Relaxed structures from a DFT study of the W vacancy on bcc W(310)

They can include metastable forms and reference structures, such as a clean host or a free molecule. Learned potentials proposed many of the starting structures, and made any amorphous part.

The clean face (W10), relaxed in r2SCAN with the first 4 atoms held:
10
Lattice="3.169 0 0 1.5845 5.0106 0 0 0 24" pbc="T T F"
W 1.585 2.004 6.5
W 3.169 4.008 7.502
W 3.169 1.002 8.504
W 1.585 3.006 9.506
W 1.584 0.009 10.504
W 3.169 2 11.511
W 1.585 4 12.49
W 1.585 1.01 13.527
W 3.169 3.047 14.51
W 1.584 4.932 15.311

A slab (W70), relaxed in r2SCAN with the first 28 atoms held:
70
Lattice="11.0915 5.0106 0 0 10.0212 0 0 0 24" pbc="T T F"
W 1.584 2.004 6.5
W 0 7.015 6.5
W 3.169 7.015 6.5
W 6.338 7.015 6.5
W 9.507 7.015 6.5
W 4.753 12.025 6.5
W 7.923 12.025 6.5
W 0 4.008 7.502
W 3.169 4.008 7.502
W 6.338 4.009 7.502
W 1.584 9.019 7.502
W 4.753 9.019 7.502
W 7.923 9.019 7.502
W 9.507 14.03 7.502
W 0 1.002 8.504
W 1.584 6.013 8.504
W 4.753 6.013 8.504
W 7.923 6.013 8.504
W 3.169 11.023 8.504
W 6.338 11.023 8.504
W 9.507 11.023 8.504
W 1.584 3.006 9.506
W 4.753 3.006 9.506
W 0 8.017 9.506
W 3.169 8.017 9.506
W 6.338 8.017 9.506
W 9.507 8.017 9.506
W 7.923 13.028 9.506
W 0 5.02 10.504
W 3.169 5.02 10.504
W 6.338 5.02 10.504
W 9.507 5.02 10.504
W 1.584 10.03 10.504
W 4.753 10.03 10.504
W 7.923 10.03 10.504
W 0 2 11.511
W 3.169 2 11.511
W 1.584 7.011 11.511
W 4.753 7.011 11.511
W 7.923 7.011 11.511
W 6.338 12.022 11.511
W 9.507 12.022 11.511
W 1.584 4 12.489
W 4.753 4 12.489
W 7.923 4 12.489
W 0 9.01 12.489
W 3.169 9.01 12.489
W 6.338 9.01 12.489
W 9.507 9.01 12.489
W 1.584 1.01 13.527
W 0 6.02 13.527
W 3.169 6.02 13.527
W 6.338 6.02 13.527
W 9.507 6.02 13.527
W 4.753 11.031 13.527
W 7.923 11.031 13.527
W 0 3.048 14.51
W 3.169 3.048 14.51
W 6.338 3.048 14.51
W 1.584 8.058 14.51
W 4.753 8.058 14.51
W 7.923 8.058 14.51
W 9.507 13.069 14.51
W 1.584 4.93 15.311
W 4.753 4.93 15.311
W 7.923 4.93 15.311
W 0 9.941 15.311
W 3.169 9.941 15.311
W 6.338 9.941 15.311
W 9.507 9.941 15.311

A slab (W69), relaxed in r2SCAN with the first 28 atoms held:
69
Lattice="11.0915 5.0106 0 0 10.0212 0 0 0 24" pbc="T T F"
W 1.584 2.004 6.5
W 0 7.015 6.5
W 3.169 7.015 6.5
W 6.338 7.015 6.5
W 9.507 7.015 6.5
W 4.753 12.025 6.5
W 7.923 12.025 6.5
W 0 4.008 7.502
W 3.169 4.008 7.502
W 6.338 4.009 7.502
W 1.584 9.019 7.502
W 4.753 9.019 7.502
W 7.923 9.019 7.502
W 9.507 14.03 7.502
W 0 1.002 8.504
W 1.584 6.013 8.504
W 4.753 6.013 8.504
W 7.923 6.013 8.504
W 3.169 11.023 8.504
W 6.338 11.023 8.504
W 9.507 11.023 8.504
W 1.584 3.006 9.506
W 4.753 3.006 9.506
W 0 8.017 9.506
W 3.169 8.017 9.506
W 6.338 8.017 9.506
W 9.507 8.017 9.506
W 7.923 13.028 9.506
W 0 5.025 10.509
W 3.168 5.016 10.507
W 6.34 5.023 10.5
W 9.514 5.016 10.504
W 1.577 10.026 10.504
W 4.752 10.033 10.5
W 7.924 10.027 10.507
W 0 1.996 11.521
W 3.157 1.993 11.517
W 1.583 7.012 11.495
W 4.752 7.012 11.496
W 7.934 7.004 11.517
W 6.34 12.023 11.497
W 9.509 12.022 11.495
W 1.577 4.008 12.486
W 4.756 3.985 12.482
W 7.923 3.995 12.489
W 0 9.028 12.536
W 3.169 9.006 12.489
W 6.336 8.995 12.482
W 9.514 9.019 12.486
W 1.577 1.006 13.533
W 3.173 6.027 13.534
W 6.349 6.004 13.526
W 9.515 6.017 13.533
W 4.743 11.015 13.526
W 7.919 11.038 13.534
W 0 6.047 13.553
W 1.691 8.074 14.415
W 9.401 13.085 14.415
W 3.147 3.04 14.5
W 6.301 3.042 14.493
W 0 3.061 14.49
W 4.79 8.053 14.493
W 7.944 8.051 14.5
W 1.563 4.935 15.31
W 4.719 4.902 15.317
W 7.873 4.99 15.308
W 6.372 9.912 15.317
W 9.528 9.945 15.31
W 3.22 10 15.308

A slab (W69), relaxed in r2SCAN with the first 28 atoms held:
69
Lattice="11.0915 5.0106 0 0 10.0212 0 0 0 24" pbc="T T F"
W 1.584 2.004 6.5
W 0 7.015 6.5
W 3.169 7.015 6.5
W 6.338 7.015 6.5
W 9.507 7.015 6.5
W 4.753 12.025 6.5
W 7.923 12.025 6.5
W 0 4.008 7.502
W 3.169 4.008 7.502
W 6.338 4.009 7.502
W 1.584 9.019 7.502
W 4.753 9.019 7.502
W 7.923 9.019 7.502
W 9.507 14.03 7.502
W 0 1.002 8.504
W 1.584 6.013 8.504
W 4.753 6.013 8.504
W 7.923 6.013 8.504
W 3.169 11.023 8.504
W 6.338 11.023 8.504
W 9.507 11.023 8.504
W 1.584 3.006 9.506
W 4.753 3.006 9.506
W 0 8.017 9.506
W 3.169 8.017 9.506
W 6.338 8.017 9.506
W 9.507 8.017 9.506
W 7.923 13.028 9.506
W 3.174 5.017 10.509
W 6.338 5.011 10.509
W 9.502 5.017 10.509
W 1.588 10.036 10.501
W 4.757 10.032 10.503
W 7.919 10.032 10.503
W 11.088 10.036 10.5
W 0.012 2.008 11.486
W 3.179 2 11.503
W 1.573 7.019 11.486
W 4.755 7.019 11.504
W 7.921 7.019 11.503
W 6.338 12.03 11.529
W 9.496 12.021 11.503
W 1.583 3.992 12.489
W 4.747 3.992 12.536
W 7.929 3.992 12.536
W 0.001 9.003 12.489
W 3.169 9.021 12.495
W 6.338 9.006 12.484
W 9.507 9.021 12.495
W 1.576 1.013 13.521
W 0.008 6.024 13.521
W 3.145 6.039 13.486
W 6.338 5.979 13.499
W 9.531 6.039 13.486
W 4.771 11.026 13.528
W 7.905 11.026 13.528
W 3.151 3.04 14.462
W 0.006 3.054 14.517
W 4.746 8.02 14.524
W 7.93 8.02 14.524
W 1.579 8.064 14.517
W 9.525 13.061 14.462
W 1.615 4.937 15.307
W 4.619 5.158 15.264
W 8.056 5.157 15.264
W 6.338 9.892 15.292
W 3.177 9.966 15.294
W 9.498 9.965 15.294
W 11.062 14.958 15.307

A slab (W69), relaxed in r2SCAN with the first 28 atoms held:
69
Lattice="11.0915 5.0106 0 0 10.0212 0 0 0 24" pbc="T T F"
W 1.584 2.004 6.5
W 0 7.015 6.5
W 3.169 7.015 6.5
W 6.338 7.015 6.5
W 9.507 7.015 6.5
W 4.753 12.025 6.5
W 7.923 12.025 6.5
W 0 4.008 7.502
W 3.169 4.008 7.502
W 6.338 4.009 7.502
W 1.584 9.019 7.502
W 4.753 9.019 7.502
W 7.923 9.019 7.502
W 9.507 14.03 7.502
W 0 1.002 8.504
W 1.584 6.013 8.504
W 4.753 6.013 8.504
W 7.923 6.013 8.504
W 3.169 11.023 8.504
W 6.338 11.023 8.504
W 9.507 11.023 8.504
W 1.584 3.006 9.506
W 4.753 3.006 9.506
W 0 8.017 9.506
W 3.169 8.017 9.506
W 6.338 8.017 9.506
W 9.507 8.017 9.506
W 7.923 13.028 9.506
W 0.005 5.017 10.509
W 3.169 5.011 10.509
W 6.333 5.017 10.509
W 9.51 5.025 10.5
W 1.588 10.032 10.503
W 4.75 10.032 10.503
W 7.919 10.036 10.501
W 0.011 2 11.503
W 3.169 2.009 11.529
W 1.586 7.019 11.503
W 4.752 7.019 11.504
W 7.934 7.019 11.486
W 6.327 12.022 11.503
W 9.495 12.029 11.486
W 1.579 3.991 12.536
W 4.759 3.991 12.536
W 7.924 3.992 12.489
W 0 9.021 12.495
W 3.169 9.006 12.484
W 6.338 9.021 12.495
W 9.506 9.003 12.489
W 1.602 1.005 13.528
W 3.169 5.98 13.499
W 6.362 6.039 13.486
W 9.499 6.024 13.521
W 4.736 11.026 13.528
W 7.931 11.034 13.521
W 11.067 11.05 13.485
W 6.357 3.04 14.462
W 1.577 8.019 14.525
W 4.761 8.019 14.524
W 7.929 8.064 14.518
W 11.074 8.051 14.462
W 9.501 13.075 14.517
W 7.893 4.937 15.307
W 1.45 5.157 15.263
W 4.887 5.156 15.263
W 3.169 9.892 15.292
W 9.537 9.948 15.307
W 0.008 9.966 15.294
W 6.33 9.966 15.294

The clean face (W13), relaxed in r2SCAN with the first 7 atoms held:
13
Lattice="3.169 0 0 1.5845 5.0106 0 0 0 27" pbc="T T F"
W 1.585 1.002 6.5
W 3.169 3.006 7.502
W 0 0 8.504
W 1.585 2.004 9.506
W 3.169 4.008 10.508
W 3.169 1.002 11.511
W 1.585 3.006 12.513
W 3.169 5.006 13.512
W 3.169 1.989 14.52
W 1.585 3.996 15.501
W 1.585 1.008 16.54
W 3.169 3.051 17.52
W 1.584 4.939 18.324

A slab (W156), relaxed in r2SCAN with the first 84 atoms held:
156
Lattice="9.507 -10.0212 0 9.507 10.0212 0 0 0 27" pbc="T T F"
W 6.338 -4.008 6.5
W 9.507 -4.008 6.5
W 12.676 -4.008 6.5
W 1.585 1.002 6.5
W 4.753 1.002 6.5
W 7.923 1.002 6.5
W 11.091 1.002 6.5
W 14.26 1.002 6.5
W 17.429 1.002 6.5
W 6.338 6.013 6.5
W 9.507 6.013 6.5
W 12.676 6.013 6.5
W 9.507 -7.015 7.502
W 4.754 -2.004 7.502
W 7.922 -2.004 7.502
W 11.091 -2.004 7.502
W 14.26 -2.004 7.502
W 3.169 3.006 7.502
W 6.338 3.006 7.502
W 9.507 3.006 7.502
W 12.676 3.006 7.502
W 15.845 3.006 7.502
W 7.922 8.017 7.502
W 11.091 8.017 7.502
W 4.753 -5.011 8.504
W 7.923 -5.011 8.504
W 11.091 -5.011 8.504
W 0 0 8.504
W 3.169 0 8.504
W 6.338 0 8.504
W 9.507 0 8.504
W 12.676 0 8.504
W 15.845 0 8.504
W 4.753 5.011 8.504
W 7.922 5.011 8.504
W 11.091 5.011 8.504
W 7.923 -8.017 9.506
W 11.091 -8.017 9.506
W 3.169 -3.006 9.506
W 6.338 -3.006 9.506
W 9.507 -3.006 9.506
W 12.676 -3.006 9.506
W 15.845 -3.006 9.506
W 4.753 2.004 9.506
W 7.923 2.004 9.506
W 11.091 2.004 9.506
W 14.26 2.004 9.506
W 9.507 7.015 9.506
W 6.338 -6.013 10.508
W 9.507 -6.013 10.508
W 12.676 -6.013 10.508
W 1.585 -1.002 10.508
W 4.753 -1.002 10.508
W 7.923 -1.002 10.508
W 11.091 -1.002 10.508
W 14.26 -1.002 10.508
W 17.429 -1.002 10.508
W 6.338 4.008 10.508
W 9.507 4.008 10.508
W 12.676 4.008 10.508
W 9.507 -9.019 11.511
W 4.753 -4.008 11.511
W 7.922 -4.008 11.511
W 11.091 -4.008 11.511
W 14.26 -4.008 11.511
W 3.169 1.002 11.511
W 6.338 1.002 11.511
W 9.507 1.002 11.511
W 12.676 1.002 11.511
W 15.845 1.002 11.511
W 7.922 6.013 11.511
W 11.091 6.013 11.511
W 7.923 -7.015 12.513
W 11.091 -7.015 12.513
W 3.169 -2.004 12.513
W 6.338 -2.004 12.513
W 9.507 -2.004 12.513
W 12.676 -2.004 12.513
W 15.845 -2.004 12.513
W 4.753 3.006 12.513
W 7.923 3.006 12.513
W 11.091 3.006 12.513
W 14.26 3.006 12.513
W 9.507 8.017 12.513
W 6.338 -5.016 13.513
W 9.507 -5.017 13.513
W 12.676 -5.016 13.513
W 1.585 -0.006 13.513
W 4.753 -0.006 13.513
W 7.923 -0.006 13.513
W 11.091 -0.006 13.513
W 14.26 -0.006 13.513
W 17.429 -0.006 13.513
W 6.338 5.005 13.513
W 9.507 5.005 13.513
W 12.676 5.005 13.513
W 9.507 -8.032 14.52
W 4.753 -3.021 14.52
W 7.922 -3.021 14.52
W 11.091 -3.021 14.52
W 14.26 -3.021 14.52
W 3.169 1.99 14.52
W 6.338 1.99 14.52
W 9.507 1.99 14.52
W 12.676 1.99 14.52
W 15.845 1.99 14.52
W 7.923 7 14.52
W 11.091 7 14.52
W 7.922 -6.025 15.502
W 11.091 -6.025 15.502
W 3.169 -1.014 15.502
W 6.338 -1.015 15.502
W 9.507 -1.015 15.502
W 12.676 -1.014 15.502
W 15.845 -1.015 15.502
W 4.753 3.996 15.502
W 7.923 3.996 15.502
W 11.091 3.996 15.502
W 14.26 3.996 15.502
W 9.507 9.007 15.502
W 6.338 -4.002 16.541
W 9.507 -4.002 16.541
W 12.676 -4.002 16.541
W 1.585 1.008 16.541
W 4.753 1.008 16.541
W 7.922 1.008 16.541
W 11.091 1.008 16.541
W 14.26 1.008 16.541
W 17.429 1.008 16.541
W 6.338 6.019 16.541
W 9.507 6.019 16.541
W 12.676 6.019 16.541
W 9.507 -6.968 17.522
W 4.753 -1.958 17.522
W 7.923 -1.958 17.522
W 11.091 -1.958 17.522
W 14.26 -1.958 17.522
W 3.169 3.053 17.522
W 6.338 3.053 17.522
W 9.507 3.053 17.522
W 12.676 3.053 17.522
W 15.845 3.053 17.522
W 7.922 8.063 17.522
W 11.091 8.063 17.522
W 7.923 -5.084 18.326
W 11.091 -5.084 18.326
W 3.169 -0.073 18.326
W 6.338 -0.073 18.326
W 9.507 -0.073 18.326
W 12.676 -0.073 18.326
W 15.845 -0.073 18.326
W 4.753 4.938 18.326
W 7.923 4.938 18.326
W 11.091 4.938 18.326
W 14.26 4.938 18.326
W 9.507 9.948 18.326

A slab (W155), relaxed in r2SCAN with the first 84 atoms held:
155
Lattice="9.507 -10.0212 0 9.507 10.0212 0 0 0 27" pbc="T T F"
W 6.338 -4.008 6.5
W 9.507 -4.008 6.5
W 12.676 -4.008 6.5
W 1.585 1.002 6.5
W 4.753 1.002 6.5
W 7.923 1.002 6.5
W 11.091 1.002 6.5
W 14.26 1.002 6.5
W 17.429 1.002 6.5
W 6.338 6.013 6.5
W 9.507 6.013 6.5
W 12.676 6.013 6.5
W 9.507 -7.015 7.502
W 4.754 -2.004 7.502
W 7.922 -2.004 7.502
W 11.091 -2.004 7.502
W 14.26 -2.004 7.502
W 3.169 3.006 7.502
W 6.338 3.006 7.502
W 9.507 3.006 7.502
W 12.676 3.006 7.502
W 15.845 3.006 7.502
W 7.922 8.017 7.502
W 11.091 8.017 7.502
W 4.753 -5.011 8.504
W 7.923 -5.011 8.504
W 11.091 -5.011 8.504
W 0 0 8.504
W 3.169 0 8.504
W 6.338 0 8.504
W 9.507 0 8.504
W 12.676 0 8.504
W 15.845 0 8.504
W 4.753 5.011 8.504
W 7.922 5.011 8.504
W 11.091 5.011 8.504
W 7.923 -8.017 9.506
W 11.091 -8.017 9.506
W 3.169 -3.006 9.506
W 6.338 -3.006 9.506
W 9.507 -3.006 9.506
W 12.676 -3.006 9.506
W 15.845 -3.006 9.506
W 4.753 2.004 9.506
W 7.923 2.004 9.506
W 11.091 2.004 9.506
W 14.26 2.004 9.506
W 9.507 7.015 9.506
W 6.338 -6.013 10.508
W 9.507 -6.013 10.508
W 12.676 -6.013 10.508
W 1.585 -1.002 10.508
W 4.753 -1.002 10.508
W 7.923 -1.002 10.508
W 11.091 -1.002 10.508
W 14.26 -1.002 10.508
W 17.429 -1.002 10.508
W 6.338 4.008 10.508
W 9.507 4.008 10.508
W 12.676 4.008 10.508
W 9.507 -9.019 11.511
W 4.753 -4.008 11.511
W 7.922 -4.008 11.511
W 11.091 -4.008 11.511
W 14.26 -4.008 11.511
W 3.169 1.002 11.511
W 6.338 1.002 11.511
W 9.507 1.002 11.511
W 12.676 1.002 11.511
W 15.845 1.002 11.511
W 7.922 6.013 11.511
W 11.091 6.013 11.511
W 7.923 -7.015 12.513
W 11.091 -7.015 12.513
W 3.169 -2.004 12.513
W 6.338 -2.004 12.513
W 9.507 -2.004 12.513
W 12.676 -2.004 12.513
W 15.845 -2.004 12.513
W 4.753 3.006 12.513
W 7.923 3.006 12.513
W 11.091 3.006 12.513
W 14.26 3.006 12.513
W 9.507 8.017 12.513
W 6.338 -5.021 13.508
W 9.507 -5.017 13.507
W 12.677 -5.022 13.508
W 1.578 -0.01 13.511
W 4.753 -0.002 13.512
W 7.924 -0.005 13.513
W 11.09 -0.005 13.513
W 14.261 -0.002 13.512
W 17.436 -0.009 13.511
W 6.338 5.009 13.518
W 9.507 5.009 13.522
W 12.676 5.009 13.518
W 9.507 -8.038 14.531
W 4.753 -3.023 14.516
W 7.923 -3.022 14.515
W 11.091 -3.022 14.515
W 14.261 -3.023 14.516
W 3.16 1.987 14.529
W 6.34 1.993 14.51
W 9.507 1.992 14.517
W 12.674 1.993 14.51
W 15.854 1.987 14.529
W 7.925 7.002 14.506
W 11.089 7.002 14.506
W 7.928 -6.025 15.499
W 11.086 -6.026 15.499
W 3.17 -1.017 15.501
W 6.338 -1.018 15.497
W 9.507 -1.016 15.499
W 12.676 -1.018 15.497
W 15.844 -1.016 15.501
W 4.75 3.986 15.5
W 7.925 4.001 15.502
W 11.089 4.001 15.502
W 14.264 3.986 15.5
W 9.507 9.023 15.546
W 6.337 -4.011 16.533
W 9.507 -4.009 16.534
W 12.677 -4.011 16.532
W 1.577 1.003 16.546
W 4.743 1 16.548
W 7.917 1.007 16.541
W 11.097 1.007 16.541
W 14.271 1 16.548
W 17.437 1.003 16.546
W 6.337 6.028 16.55
W 9.507 6.04 16.569
W 12.677 6.028 16.55
W 7.82 8.07 17.429
W 11.194 8.07 17.429
W 9.507 -6.959 17.509
W 4.782 -1.96 17.512
W 7.922 -1.964 17.519
W 11.092 -1.963 17.519
W 14.232 -1.96 17.512
W 3.149 3.047 17.516
W 15.865 3.047 17.516
W 6.328 3.056 17.514
W 9.507 3.052 17.513
W 12.686 3.056 17.514
W 7.928 -5.075 18.325
W 11.086 -5.076 18.325
W 6.364 -0.099 18.333
W 9.507 -0.085 18.323
W 12.651 -0.099 18.333
W 3.209 -0.02 18.322
W 15.804 -0.019 18.322
W 4.743 4.944 18.325
W 7.942 4.927 18.329
W 11.072 4.926 18.329
W 14.271 4.944 18.325

A slab (W155), relaxed in r2SCAN with the first 84 atoms held:
155
Lattice="9.507 -10.0212 0 9.507 10.0212 0 0 0 27" pbc="T T F"
W 6.338 -4.008 6.5
W 9.507 -4.008 6.5
W 12.676 -4.008 6.5
W 1.585 1.002 6.5
W 4.753 1.002 6.5
W 7.923 1.002 6.5
W 11.091 1.002 6.5
W 14.26 1.002 6.5
W 17.429 1.002 6.5
W 6.338 6.013 6.5
W 9.507 6.013 6.5
W 12.676 6.013 6.5
W 9.507 -7.015 7.502
W 4.754 -2.004 7.502
W 7.922 -2.004 7.502
W 11.091 -2.004 7.502
W 14.26 -2.004 7.502
W 3.169 3.006 7.502
W 6.338 3.006 7.502
W 9.507 3.006 7.502
W 12.676 3.006 7.502
W 15.845 3.006 7.502
W 7.922 8.017 7.502
W 11.091 8.017 7.502
W 4.753 -5.011 8.504
W 7.923 -5.011 8.504
W 11.091 -5.011 8.504
W 0 0 8.504
W 3.169 0 8.504
W 6.338 0 8.504
W 9.507 0 8.504
W 12.676 0 8.504
W 15.845 0 8.504
W 4.753 5.011 8.504
W 7.922 5.011 8.504
W 11.091 5.011 8.504
W 7.923 -8.017 9.506
W 11.091 -8.017 9.506
W 3.169 -3.006 9.506
W 6.338 -3.006 9.506
W 9.507 -3.006 9.506
W 12.676 -3.006 9.506
W 15.845 -3.006 9.506
W 4.753 2.004 9.506
W 7.923 2.004 9.506
W 11.091 2.004 9.506
W 14.26 2.004 9.506
W 9.507 7.015 9.506
W 6.338 -6.013 10.508
W 9.507 -6.013 10.508
W 12.676 -6.013 10.508
W 1.585 -1.002 10.508
W 4.753 -1.002 10.508
W 7.923 -1.002 10.508
W 11.091 -1.002 10.508
W 14.26 -1.002 10.508
W 17.429 -1.002 10.508
W 6.338 4.008 10.508
W 9.507 4.008 10.508
W 12.676 4.008 10.508
W 9.507 -9.019 11.511
W 4.753 -4.008 11.511
W 7.922 -4.008 11.511
W 11.091 -4.008 11.511
W 14.26 -4.008 11.511
W 3.169 1.002 11.511
W 6.338 1.002 11.511
W 9.507 1.002 11.511
W 12.676 1.002 11.511
W 15.845 1.002 11.511
W 7.922 6.013 11.511
W 11.091 6.013 11.511
W 7.923 -7.015 12.513
W 11.091 -7.015 12.513
W 3.169 -2.004 12.513
W 6.338 -2.004 12.513
W 9.507 -2.004 12.513
W 12.676 -2.004 12.513
W 15.845 -2.004 12.513
W 4.753 3.006 12.513
W 7.923 3.006 12.513
W 11.091 3.006 12.513
W 14.26 3.006 12.513
W 9.507 8.017 12.513
W 6.336 -5.017 13.508
W 9.51 -5.02 13.517
W 12.676 -5.024 13.517
W 1.588 -0.003 13.508
W 4.75 -0.003 13.508
W 7.92 0 13.511
W 11.092 -0.007 13.516
W 14.26 -0.007 13.516
W 17.432 0 13.511
W 6.335 5.002 13.517
W 9.509 5.004 13.508
W 12.676 5.004 13.513
W 9.511 -8.031 14.51
W 4.747 -3.02 14.517
W 7.905 -3.012 14.498
W 11.089 -3.012 14.514
W 14.263 -3.012 14.514
W 3.169 2.007 14.532
W 6.334 1.99 14.51
W 9.51 1.988 14.519
W 12.676 1.986 14.525
W 15.842 1.988 14.519
W 7.94 7.009 14.498
W 11.098 7.001 14.517
W 7.917 -6.033 15.503
W 11.083 -6.028 15.549
W 3.169 -1.009 15.493
W 6.327 -1.001 15.509
W 9.495 -1.015 15.498
W 12.676 -1.027 15.507
W 15.857 -1.015 15.498
W 4.762 3.993 15.549
W 7.928 3.988 15.503
W 11.092 3.993 15.504
W 14.259 3.993 15.504
W 9.518 9.02 15.509
W 6.338 -4.002 16.537
W 9.477 -3.984 16.506
W 12.676 -4.041 16.507
W 1.602 1.024 16.535
W 4.736 1.024 16.536
W 7.926 1.012 16.535
W 11.093 0.991 16.545
W 14.259 0.991 16.546
W 17.426 1.012 16.535
W 6.368 6.037 16.506
W 9.507 6.02 16.537
W 12.676 6.02 16.544
W 9.487 -6.97 17.477
W 4.752 -1.954 17.51
W 7.914 -1.955 17.522
W 11.085 -2.008 17.546
W 14.267 -2.007 17.546
W 12.676 3.048 17.526
W 6.358 3.051 17.477
W 9.513 3.052 17.528
W 15.838 3.052 17.528
W 7.931 8.066 17.522
W 11.093 8.068 17.51
W 7.929 -5.081 18.323
W 10.975 -4.861 18.274
W 14.377 -4.86 18.274
W 3.169 -0.095 18.302
W 9.504 -0.086 18.321
W 12.676 -0.111 18.331
W 15.848 -0.085 18.321
W 0.027 -0.017 18.307
W 6.311 -0.018 18.307
W 7.915 4.94 18.323
W 11.091 4.924 18.329
W 14.261 4.923 18.329
